Relaxed structures from a DFT study of these cases:
- N on O's site with added F near the interface of amorphous Al2O3 on amorphous InGaZnO4
- N on O's site near the interface of amorphous Al2O3 on amorphous InGaZnO4

They can include metastable forms and reference structures, such as a clean host or a free molecule. Learned potentials proposed many of the starting structures, and made any amorphous part.

A periodic cell (Al52FGa20In20NO157Zn20), relaxed in r2SCAN:
271
Lattice="11 0 0 0 11 0 0 0 25.6374" pbc="T T T"
O 7.574 9.52 0.213
O 0.293 9.956 0.249
Ga 8.295 3.761 0.297
In 2.564 3.981 0.475
O 5.697 7.227 0.648
Zn 6.977 0.306 0.701
Zn 3.562 0.593 0.686
Ga 5.692 5.324 1.008
O 8.964 5.371 0.993
In 9.414 9.134 1.041
In 10.946 6.182 1.144
In 3.553 7.527 1.07
O 1.384 7.757 1.143
O 5.891 3.277 1.163
O 3.847 5.397 1.309
O 3.124 2.268 1.633
O 9.085 2.704 1.619
O 3.332 9.867 1.577
O 0.409 1.009 1.747
Zn 10.998 2.938 1.669
Zn 1.46 9.668 1.882
O 0.914 4.549 2.169
O 5.873 0.418 2.348
O 8.781 10.663 2.428
O 9.652 7.581 2.51
Ga 5.8 2.228 2.61
O 6.376 5.587 2.791
Zn 8.439 5.856 2.827
Ga 10.362 0.323 3.08
O 4.164 7.71 3.069
Ga 2.855 2.102 3.428
Zn 8.91 2.903 3.531
O 0.383 9.76 3.543
In 4.203 9.913 3.489
O 1.012 6.74 3.824
O 7.149 2.255 3.914
O 4.589 2.769 3.931
Zn 4.858 4.772 3.862
Ga 1.244 4.875 4.007
Ga 10.697 8.016 4.001
O 2.886 0.427 4.106
O 9.354 4.654 4.131
In 6.008 7.372 4.073
In 7.326 10.976 4.088
O 1.496 2.98 4.23
O 6.024 9.399 4.232
Zn 2.843 7.156 4.383
O 10.049 1.448 4.504
O 3.111 5.185 4.584
O 7.862 7 4.898
O 2.905 8.95 5.135
Zn 1.621 10.377 5.11
O 6.088 4.521 5.445
O 8.656 10.004 5.413
Ga 5.918 2.565 5.51
Zn 0.296 2.746 5.735
In 8.156 5.084 5.75
O 6.335 0.783 5.833
O 10.513 8.029 5.812
O 0.785 4.787 5.947
O 4.899 7.105 5.878
In 9.753 0.378 6.436
In 2.804 4.174 6.493
F 7.708 3.144 6.638
In 8.547 8.202 6.568
Zn 0.163 6.425 6.691
O 0.68 10.599 6.747
O 4.474 2.702 6.785
Zn 5.507 5.771 7.03
In 3.768 8.425 6.96
O 10.053 2.325 7.192
O 1.77 2.436 7.174
O 9.198 6.098 7.3
Zn 3.26 1.242 7.519
O 1.704 7.583 7.547
O 4.137 10.47 7.497
In 6.319 10.816 7.664
O 6.932 8.724 7.777
Ga 0.751 9.174 7.897
O 3.907 5.02 7.966
O 8.427 0.224 8.112
Ga 5.185 3.531 8.396
In 8.282 2.337 8.549
O 6.241 1.903 8.602
N 6.532 5.034 8.567
O 10.056 8.872 8.624
In 0.375 2.795 8.806
Zn 8.467 5.354 8.999
O 4.239 8.237 9.045
O 1.904 9.537 9.374
Ga 3.868 10.111 9.436
O 3.316 0.989 9.528
Zn 2.248 7.401 9.484
O 9.467 3.72 9.569
O 10.936 0.958 9.707
O 5.921 5.849 9.695
In 6.324 8.073 9.677
O 5.75 10.335 9.862
O 1.797 3.683 9.953
In 9.322 10.741 9.976
Ga 9.998 7.726 10.135
O 4.705 3.329 10.194
O 8.286 6.979 10.207
Zn 1.565 0.187 10.319
O 0.465 6.68 10.281
Zn 6.079 1.314 10.472
O 8.101 1.368 10.61
Ga 4.525 5.063 10.838
O 3.175 6.424 10.849
Ga 3.07 2.574 10.853
O 9.803 9.22 11.288
In 1.337 5.123 11.507
In 9.19 2.762 11.725
O 2.132 1.283 11.776
O 3.43 9.403 11.798
Zn 7.476 6.188 11.948
O 5.915 8.442 11.941
Ga 4.215 7.523 12.026
O 3.225 4.091 12.129
O 5.241 1.229 12.196
O 10.899 3.741 12.229
O 5.388 5.946 12.273
Zn 5.126 10.321 12.304
O 8.053 4.433 12.356
O 10.131 1.081 12.831
Ga 0.945 1.246 13.119
Ga 9.817 8.825 13.086
O 8.302 7.662 13.2
O 0.598 8.228 13.334
Ga 2.327 9.169 13.331
O 3.237 7.431 13.549
Zn 4.259 4.744 13.608
O 0.97 5.482 13.641
Ga 5.95 1.982 13.68
O 7.806 2.153 13.809
Ga 6.71 8.387 13.757
O 5.865 3.767 14.048
Al 0.08 4.007 14.003
O 6.298 10.161 14.039
O 1.49 10.717 13.985
Al 7.74 4.026 14.051
O 1.068 2.586 14.315
Al 0.783 6.934 14.543
O 9.504 9.861 14.552
In 9.309 0.993 14.802
O 9.473 3.915 14.808
O 7.447 5.553 15.023
O 3.183 9.284 15.129
O 5.773 7.61 15.237
O 5.32 1.41 15.373
O 4.13 5.719 15.351
O 10.265 7.165 15.43
Al 3.666 7.547 15.359
Al 1.979 10.425 15.717
Al 6.199 10.897 15.652
O 3.101 3.432 15.811
O 1.992 6.818 15.784
Al 5.836 5.717 15.854
Al 8.724 6.421 15.938
Al 9.898 8.891 15.981
Al 1.418 2.542 16.081
Al 2.446 5.075 16.108
O 7.841 0.268 16.224
O 0.685 4.28 16.162
O 2.25 1.018 16.317
O 10.541 1.89 16.401
Al 4.62 2.756 16.4
O 8.281 8.156 16.357
O 0.478 9.627 16.4
Al 9.845 3.59 16.645
O 5.754 4.106 16.777
O 5.576 9.729 16.797
Al 6.596 8.213 16.94
O 8.086 2.805 17.196
O 8.94 5.153 17.173
O 3.972 7.672 17.299
O 6.628 6.395 17.395
Al 7.3 4.323 17.61
O 2.737 10.164 17.687
Al 7.913 1.152 17.761
Al 4.215 9.319 17.839
O 4.301 1.941 17.922
O 2.555 5.223 17.875
O 1.543 2.591 18.069
Al 0.982 9.58 18.124
Al 2.639 1.067 18.153
Al 2.755 6.89 18.349
O 10.311 3.512 18.494
O 6.498 0.548 18.639
Al 1.161 4.325 18.619
O 1.393 7.949 18.596
O 10.217 9.099 18.635
O 9.341 0.824 18.746
Al 10.899 1.809 18.679
O 6.814 8.524 18.714
O 0.888 0.225 18.838
O 0.12 5.756 18.882
Al 7.227 6.796 19.146
Al 9.468 5.046 19.227
O 7.492 4.728 19.325
Al 10.702 7.441 19.307
O 8.956 6.827 19.364
Al 5.126 1.52 19.466
O 4.579 9.351 19.622
Al 9.487 10.324 19.677
Al 6.403 9.982 19.789
O 3.349 0.891 19.888
O 3.484 6.759 19.959
O 1.882 4.271 20.34
O 5.971 6.399 20.342
O 5.995 2.81 20.447
O 0.458 1.939 20.463
O 7.999 10.224 20.53
Al 0.99 0.222 20.732
Al 4.868 7.774 20.747
Al 6.168 4.631 20.77
O 2.07 9.773 20.845
O 5.576 0.359 20.876
O 9.8 4.707 20.955
O 0.118 7.48 21.031
Al 3.771 10.471 20.956
Al 2.965 5.491 21.059
O 10.451 10.413 21.105
Al 1.317 3.029 21.48
O 6.227 8.786 21.456
O 4.396 4.589 21.625
Al 6.604 1.667 21.812
Al 0.082 5.79 21.837
Al 1.675 8.193 21.781
O 3.635 8.297 22.002
Al 7.601 9.639 22.148
O 8.27 2.354 22.238
O 1.86 6.307 22.167
O 7.2 4.877 22.282
Al 8.873 4.204 22.386
O 1.021 0.495 22.543
O 2.713 2.479 22.49
O 0.481 4.013 22.651
O 3.88 10.959 22.765
Al 4.16 3.393 22.91
Al 10.622 10.274 22.886
O 6.995 0.126 23.015
O 9.073 9.104 22.997
O 5.622 2.415 23.121
O 9.799 5.956 23.103
Al 2.488 0.887 23.314
O 0.783 8.892 23.281
O 5.031 6.472 23.581
Al 4.152 7.943 23.633
Al 6.588 5.793 23.678
Al 9.288 7.485 23.763
Al 5.359 10.864 23.755
Al 8.714 1.742 23.86
O 10.013 0.563 24.193
O 9.325 3.555 24.183
O 7.582 7.198 24.183
O 5.364 9.155 24.247
Al 0.1 3.978 24.335
O 4.071 3.51 24.677
O 2.831 8.07 24.764
O 2.159 0.592 24.975
Al 5.723 2.674 25.014
Al 1.052 8.439 25.021
O 6.69 4.63 25.052
O 5.208 0.849 25.235
O 7.519 1.988 25.172
O 1.006 5.2 25.197
O 10.275 7.709 25.224
Al 6.563 8.258 25.197
O 0.589 2.628 25.362
Al 0.455 0.79 25.517

A periodic cell (Al52FGa20In20NO157Zn20, charge +4), relaxed in r2SCAN:
271
Lattice="11 0 0 0 11 0 0 0 25.6374" pbc="T T T"
O 7.521 9.501 0.229
O 0.29 9.892 0.192
Ga 8.298 3.706 0.266
In 2.517 3.867 0.482
Zn 7.013 0.329 0.693
Zn 3.571 0.605 0.706
O 5.678 7.179 0.689
In 9.39 9.075 0.936
Ga 5.748 5.278 0.967
O 8.949 5.258 1.117
In 10.924 6.117 1.129
In 3.546 7.447 1.056
O 1.385 7.697 1.146
O 5.876 3.253 1.16
O 3.853 5.264 1.414
Zn 10.946 2.852 1.546
O 9.038 2.565 1.583
O 0.436 0.949 1.673
O 3.099 2.213 1.757
Zn 1.475 9.633 1.765
O 3.341 9.963 1.751
O 0.858 4.418 2.152
O 6.09 0.578 2.448
O 8.806 10.577 2.375
O 9.584 7.558 2.453
Ga 5.98 2.389 2.717
O 6.296 5.443 2.808
Zn 8.402 5.807 2.909
Ga 10.38 0.249 2.965
O 4.088 7.597 3.069
Zn 4.329 4.753 3.281
Zn 8.979 2.802 3.459
O 0.406 9.702 3.454
Ga 2.911 2.058 3.55
In 4.111 9.771 3.649
O 0.858 6.594 3.729
Ga 10.649 7.987 3.891
O 4.634 2.842 3.996
Ga 0.678 4.754 4.016
In 7.308 10.745 3.955
O 7.186 2.78 4.076
O 9.741 4.491 4.105
In 5.952 7.132 4.066
Zn 2.649 6.998 4.211
O 5.991 9.203 4.202
O 10.15 1.382 4.409
O 1.66 3.101 4.389
O 2.95 0.487 4.562
O 3.387 5.318 4.815
O 7.908 6.531 4.81
Zn 1.466 10.174 5.04
O 2.784 8.767 5.086
O 8.633 9.921 5.308
Ga 5.924 2.549 5.547
O 6.449 0.792 5.703
Zn 0.318 2.605 5.693
O 10.507 8.07 5.701
In 8.689 4.703 5.897
O 0.738 4.851 6.027
O 5.283 7.001 6.03
In 9.6 0.445 6.276
In 8.473 8.014 6.3
In 2.737 4.174 6.42
Zn 3.038 0.921 6.689
O 4.312 2.612 6.737
O 6.868 3.838 6.656
Zn 0.248 6.561 6.707
O 0.602 10.739 6.661
O 9.644 2.705 6.791
In 3.747 8.115 6.825
Zn 5.585 5.359 6.924
O 1.648 2.434 7.177
O 4.155 10.304 7.189
O 9.324 6.169 7.27
In 6.344 10.704 7.475
O 1.617 7.706 7.557
O 7.093 8.762 7.627
Ga 0.732 9.335 7.842
O 3.871 5.274 7.904
O 8.393 0.446 7.952
In 8.002 2.531 8.393
F 6.769 5.979 8.374
Ga 4.448 2.401 8.616
O 6.124 1.683 8.687
In 0.203 3.054 8.662
O 10.086 9.085 8.658
O 4.121 8.16 8.869
Zn 8.732 5.658 9.049
O 3.381 0.961 9.104
Ga 3.872 10.068 9.126
O 9.335 3.856 9.277
In 6.242 7.933 9.327
O 1.911 9.706 9.304
O 10.91 1.208 9.589
Zn 2.003 7.63 9.554
Ga 4.068 5.409 9.748
O 5.739 10.119 9.659
In 9.4 10.83 9.745
Zn 1.638 0.508 10.008
O 1.524 3.942 9.976
O 4.268 3.542 10.052
O 0.234 6.792 10.236
O 8.246 7.21 10.16
Ga 9.932 8.009 10.218
Zn 6.248 0.835 10.534
O 8.138 1.319 10.494
O 7.065 4.359 10.486
O 5.373 6.465 10.635
O 2.843 6.415 10.761
Ga 2.764 3.04 11.095
O 9.774 9.465 11.34
N 7.589 4.021 11.502
O 2.122 1.424 11.609
In 1.05 5.343 11.585
O 3.552 9.301 11.742
Ga 4.239 7.449 11.848
In 9.274 2.33 11.861
Zn 7.455 6.928 11.933
O 5.362 1.038 12.195
O 10.573 3.801 12.275
O 2.803 4.234 12.444
O 7.774 4.957 12.418
O 5.975 8.178 12.434
Zn 5.108 10.147 12.607
O 10.245 0.815 12.921
Ga 1.072 1.192 13.089
Ga 9.915 9.138 13.182
O 8.48 7.876 13.346
Ga 2.42 9.063 13.277
O 3.337 7.299 13.434
O 0.625 8.333 13.38
Ga 6.011 1.938 13.624
O 0.554 5.644 13.606
O 7.892 2.237 13.69
O 5.857 3.773 13.838
Zn 3.992 4.405 13.855
O 1.768 10.736 13.878
Al 10.988 4.044 14.061
Ga 6.876 8.457 14.103
O 0.978 2.572 14.246
Al 7.691 4.078 14.172
O 6.373 10.231 14.179
Al 0.659 7.036 14.618
O 9.558 9.943 14.78
In 9.359 1.019 14.92
O 9.382 3.915 14.869
O 7.424 5.629 15.042
O 3.284 9.231 15.042
O 5.364 1.486 15.341
Al 3.709 7.505 15.291
O 4.152 5.704 15.367
O 5.747 7.622 15.378
O 3.13 3.464 15.683
O 2.013 6.813 15.677
O 10.274 7.253 15.673
Al 2.118 10.429 15.65
Al 6.207 10.976 15.772
Al 5.824 5.782 15.923
Al 1.396 2.544 16.025
O 0.687 4.295 16.013
Al 8.702 6.499 16.013
Al 2.417 5.106 16.098
O 2.293 1.053 16.244
O 7.84 0.39 16.282
O 8.174 8.229 16.318
Al 9.92 8.968 16.264
O 0.626 9.644 16.319
O 10.561 1.937 16.431
Al 4.63 2.784 16.392
Al 9.812 3.619 16.696
O 5.793 4.114 16.715
O 5.582 9.771 16.868
Al 6.547 8.223 17.028
O 8.941 5.191 17.203
O 8.096 2.869 17.262
O 3.962 7.674 17.314
O 6.644 6.376 17.465
O 2.804 10.216 17.625
Al 7.285 4.389 17.655
Al 7.914 1.226 17.836
O 2.534 5.231 17.847
O 4.317 1.988 17.903
Al 4.221 9.31 17.876
O 1.568 2.617 18.01
Al 1.075 9.619 18.031
Al 2.669 1.099 18.111
Al 2.752 6.893 18.365
O 10.161 9.12 18.357
O 10.354 3.536 18.494
O 1.4 7.996 18.576
O 6.496 0.584 18.659
O 9.368 0.843 18.745
Al 10.928 1.816 18.661
Al 1.185 4.322 18.663
O 0.917 0.223 18.79
O 6.805 8.518 18.771
O 0.152 5.77 18.865
Al 9.488 5.076 19.221
Al 7.244 6.8 19.22
O 8.986 6.87 19.346
Al 10.731 7.454 19.25
O 7.503 4.769 19.369
Al 5.126 1.555 19.47
O 4.58 9.363 19.646
Al 9.494 10.298 19.598
Al 6.404 10.002 19.815
O 3.367 0.916 19.855
O 3.478 6.75 19.963
O 1.917 4.251 20.344
O 0.495 1.919 20.433
O 5.971 6.413 20.399
O 5.986 2.836 20.456
O 8.028 10.216 20.508
Al 1.015 0.196 20.693
Al 6.163 4.643 20.808
Al 4.864 7.789 20.761
O 2.123 9.776 20.836
O 5.584 0.384 20.885
O 9.808 4.718 20.933
Al 3.797 10.517 20.944
O 0.14 7.494 20.977
O 10.501 10.318 21.007
Al 2.973 5.488 21.083
Al 1.331 3.006 21.475
O 6.22 8.819 21.477
O 4.397 4.598 21.679
Al 6.598 1.689 21.816
Al 0.078 5.798 21.804
Al 1.7 8.179 21.75
O 3.628 8.229 22.023
Al 7.619 9.649 22.138
O 8.273 2.356 22.224
O 1.835 6.29 22.166
O 7.215 4.869 22.296
Al 8.894 4.197 22.371
O 1.012 0.458 22.519
O 2.708 2.453 22.508
O 0.461 3.986 22.62
Al 10.634 10.22 22.82
O 3.897 10.94 22.761
Al 4.144 3.38 22.939
O 7.021 0.129 23.03
O 9.088 9.082 22.973
O 5.609 2.402 23.142
O 9.797 5.932 23.08
Al 2.488 0.843 23.298
O 0.796 8.85 23.253
Al 4.151 7.917 23.645
Al 6.602 5.778 23.682
O 5.039 6.45 23.687
Al 9.281 7.457 23.73
Al 8.698 1.692 23.826
Al 5.371 10.838 23.762
O 10.013 0.523 24.16
O 9.337 3.528 24.198
O 7.59 7.182 24.211
Al 0.112 3.948 24.301
O 5.344 9.134 24.267
O 4.058 3.474 24.721
O 2.837 8.045 24.795
O 2.188 0.535 24.972
Al 5.713 2.623 25.02
Al 1.044 8.37 24.978
O 7.513 1.97 25.15
O 6.717 4.612 25.053
O 1.013 5.152 25.206
O 10.281 7.634 25.197
Al 6.531 8.222 25.205
O 5.218 0.809 25.268
O 0.633 2.579 25.305
Al 0.461 0.725 25.436

A periodic cell (Al52FGa20In20NO157Zn20, charge +3, net moment 1 μB), relaxed in r2SCAN:
271
Lattice="11 0 0 0 11 0 0 0 25.6374" pbc="T T T"
O 7.522 9.511 0.218
O 0.284 9.899 0.197
Ga 8.313 3.714 0.305
In 2.517 3.882 0.492
Zn 7.028 0.334 0.731
Zn 3.571 0.608 0.715
O 5.696 7.191 0.708
In 9.383 9.069 0.948
Ga 5.756 5.285 0.984
In 3.551 7.462 1.054
O 1.387 7.713 1.146
O 5.886 3.251 1.172
O 8.952 5.272 1.161
In 10.939 6.127 1.18
O 3.86 5.285 1.39
O 9.075 2.582 1.609
Zn 10.99 2.864 1.614
O 0.437 0.944 1.689
O 3.128 2.219 1.764
Zn 1.457 9.64 1.787
O 3.332 9.957 1.75
O 0.925 4.443 2.146
O 8.776 10.588 2.356
O 6.068 0.569 2.482
O 9.55 7.583 2.486
Ga 5.941 2.389 2.736
O 6.26 5.428 2.837
Ga 10.349 0.261 2.967
Zn 8.46 5.785 2.988
O 4.095 7.594 3.066
Zn 4.298 4.787 3.285
Zn 8.982 2.846 3.493
O 0.378 9.713 3.472
Ga 2.899 2.055 3.558
In 4.13 9.782 3.642
O 0.82 6.628 3.705
Ga 10.614 8 3.936
O 4.609 2.879 4.02
Ga 0.884 4.762 4.043
In 5.991 7.146 4.048
In 7.322 10.744 3.984
O 7.168 2.792 4.068
O 9.789 4.515 4.136
Zn 2.626 7.048 4.19
O 1.467 2.916 4.27
O 5.99 9.2 4.252
O 10.033 1.347 4.411
O 2.993 0.478 4.557
O 2.928 5.143 4.579
O 7.894 6.524 4.869
Zn 1.485 10.199 5.026
O 2.795 8.781 5.084
O 8.64 9.876 5.325
Ga 5.962 2.563 5.565
O 6.463 0.797 5.705
Zn 0.28 2.613 5.71
O 4.984 6.745 5.832
O 10.509 8.024 5.751
In 8.759 4.681 5.953
O 0.735 4.797 6.095
In 9.597 0.422 6.295
In 8.496 7.99 6.383
In 2.754 4.201 6.487
O 0.603 10.713 6.645
Zn 3.063 0.925 6.685
O 4.343 2.643 6.745
O 6.908 3.833 6.679
O 9.637 2.671 6.795
Zn 0.233 6.513 6.779
In 3.774 8.114 6.815
Zn 5.616 5.322 6.926
O 1.698 2.411 7.138
O 4.171 10.303 7.176
O 9.316 6.134 7.37
O 1.638 7.679 7.549
O 6.954 8.708 7.539
In 6.362 10.708 7.478
Ga 0.737 9.308 7.825
O 3.902 5.252 7.934
O 8.4 0.406 7.971
F 6.746 6.08 8.298
In 8.035 2.517 8.486
Ga 4.479 2.392 8.626
O 10.08 9.051 8.633
O 6.144 1.655 8.679
In 0.28 3.005 8.657
O 4.146 8.151 8.851
O 3.408 0.949 9.101
Ga 3.89 10.058 9.108
Zn 8.622 5.539 9.162
O 9.463 3.788 9.292
O 1.933 9.677 9.282
In 6.263 7.954 9.37
O 10.983 1.115 9.464
Zn 2.032 7.612 9.544
O 5.751 10.113 9.672
Ga 4.118 5.373 9.785
In 9.443 10.812 9.768
O 1.592 3.929 9.949
Zn 1.678 0.462 10.025
O 4.302 3.51 10.074
O 0.271 6.795 10.24
O 8.231 7.224 10.159
Ga 9.93 7.968 10.193
O 7.159 4.353 10.274
Zn 6.269 0.839 10.548
O 8.165 1.277 10.487
O 5.399 6.453 10.648
O 2.875 6.406 10.761
Ga 2.788 3.018 11.098
O 9.825 9.43 11.328
N 7.488 3.888 11.409
O 2.12 1.412 11.608
In 1.072 5.329 11.567
O 3.547 9.304 11.742
In 9.201 2.464 11.825
Zn 7.442 6.798 11.939
Ga 4.248 7.446 11.852
O 5.354 1.048 12.193
O 10.664 3.786 12.245
O 2.818 4.228 12.433
O 7.796 4.92 12.382
O 5.983 8.176 12.399
Zn 5.108 10.156 12.594
O 10.199 0.909 12.865
Ga 1.025 1.215 13.065
Ga 9.904 9.089 13.165
O 8.47 7.849 13.334
Ga 2.409 9.076 13.268
O 3.344 7.311 13.441
O 0.63 8.324 13.381
Ga 5.998 1.987 13.604
O 0.599 5.639 13.608
O 7.869 2.27 13.691
O 5.822 3.803 13.888
Zn 3.979 4.431 13.855
O 1.719 10.746 13.861
Al 10.996 4.047 14.032
Al 7.679 4.143 14.079
Ga 6.864 8.442 14.062
O 0.991 2.582 14.246
O 6.37 10.218 14.163
Al 0.671 7.03 14.616
O 9.565 9.959 14.735
O 9.385 3.952 14.834
In 9.335 1.046 14.866
O 7.417 5.649 15.038
O 3.258 9.247 15.038
O 5.361 1.49 15.327
Al 3.704 7.521 15.293
O 4.141 5.718 15.381
O 5.742 7.633 15.369
Al 2.086 10.446 15.628
O 3.125 3.471 15.694
O 2.01 6.826 15.695
O 10.274 7.265 15.653
Al 6.208 10.981 15.744
Al 5.821 5.784 15.917
Al 1.389 2.551 16.021
O 0.686 4.303 16.033
Al 8.704 6.506 15.992
Al 2.417 5.112 16.105
O 2.283 1.058 16.244
Al 9.911 8.984 16.223
O 7.842 0.39 16.263
O 8.183 8.24 16.317
O 0.607 9.663 16.322
O 10.547 1.946 16.404
Al 4.637 2.791 16.38
Al 9.811 3.632 16.668
O 5.782 4.128 16.734
O 5.581 9.787 16.859
Al 6.549 8.236 17.013
O 8.94 5.203 17.192
O 8.097 2.876 17.253
O 3.961 7.692 17.314
O 6.64 6.392 17.459
Al 7.289 4.394 17.644
O 2.797 10.227 17.636
Al 7.92 1.23 17.815
O 4.32 1.989 17.895
O 2.533 5.24 17.855
Al 4.221 9.329 17.87
O 1.563 2.619 18.015
Al 1.066 9.629 18.032
Al 2.669 1.105 18.107
Al 2.751 6.906 18.36
O 10.165 9.128 18.38
O 10.35 3.545 18.485
O 1.399 8.006 18.577
O 6.506 0.595 18.658
O 9.367 0.851 18.743
Al 10.925 1.827 18.666
Al 1.177 4.33 18.656
O 0.911 0.231 18.8
O 6.803 8.532 18.763
O 0.148 5.781 18.867
Al 9.484 5.083 19.215
Al 7.24 6.81 19.207
Al 10.726 7.466 19.25
O 8.981 6.877 19.349
O 7.502 4.775 19.361
Al 5.133 1.566 19.464
O 4.58 9.376 19.645
Al 9.498 10.311 19.603
Al 6.407 10.013 19.809
O 3.369 0.932 19.855
O 3.478 6.759 19.96
O 1.907 4.26 20.346
O 0.49 1.929 20.441
O 5.972 6.422 20.394
O 5.989 2.844 20.463
O 8.029 10.223 20.511
Al 1.015 0.207 20.699
Al 6.169 4.652 20.806
Al 4.864 7.799 20.756
O 2.127 9.788 20.847
O 5.585 0.394 20.881
O 9.808 4.724 20.93
Al 3.801 10.535 20.943
O 0.14 7.506 20.978
O 10.498 10.335 21.02
Al 2.971 5.496 21.079
Al 1.325 3.018 21.483
O 6.219 8.825 21.477
O 4.396 4.608 21.682
Al 6.601 1.695 21.826
Al 0.074 5.809 21.8
Al 1.698 8.188 21.755
O 3.629 8.226 22.025
Al 7.617 9.656 22.139
O 8.277 2.367 22.242
O 1.832 6.295 22.164
O 7.216 4.877 22.301
Al 8.901 4.212 22.379
O 1.017 0.469 22.525
O 2.707 2.468 22.515
O 0.447 3.988 22.633
Al 10.635 10.234 22.831
O 3.901 10.953 22.765
Al 4.149 3.391 22.947
O 7.011 0.133 23.028
O 9.086 9.094 22.981
O 9.79 5.947 23.072
O 5.615 2.414 23.152
Al 2.49 0.855 23.306
O 0.792 8.857 23.259
Al 4.151 7.915 23.648
Al 6.607 5.779 23.696
O 5.042 6.45 23.705
Al 9.283 7.468 23.738
Al 8.711 1.72 23.849
Al 5.372 10.841 23.773
O 10.019 0.541 24.169
O 9.337 3.545 24.219
O 7.591 7.189 24.213
Al 0.114 3.957 24.322
O 5.34 9.134 24.271
O 4.061 3.476 24.728
O 2.835 8.048 24.793
O 2.187 0.545 24.979
Al 5.719 2.624 25.036
Al 1.04 8.374 24.989
O 6.731 4.621 25.073
O 7.523 1.974 25.173
O 1.002 5.175 25.212
O 10.277 7.636 25.21
Al 6.533 8.228 25.209
O 5.224 0.81 25.28
O 0.636 2.592 25.332
Al 0.461 0.738 25.454
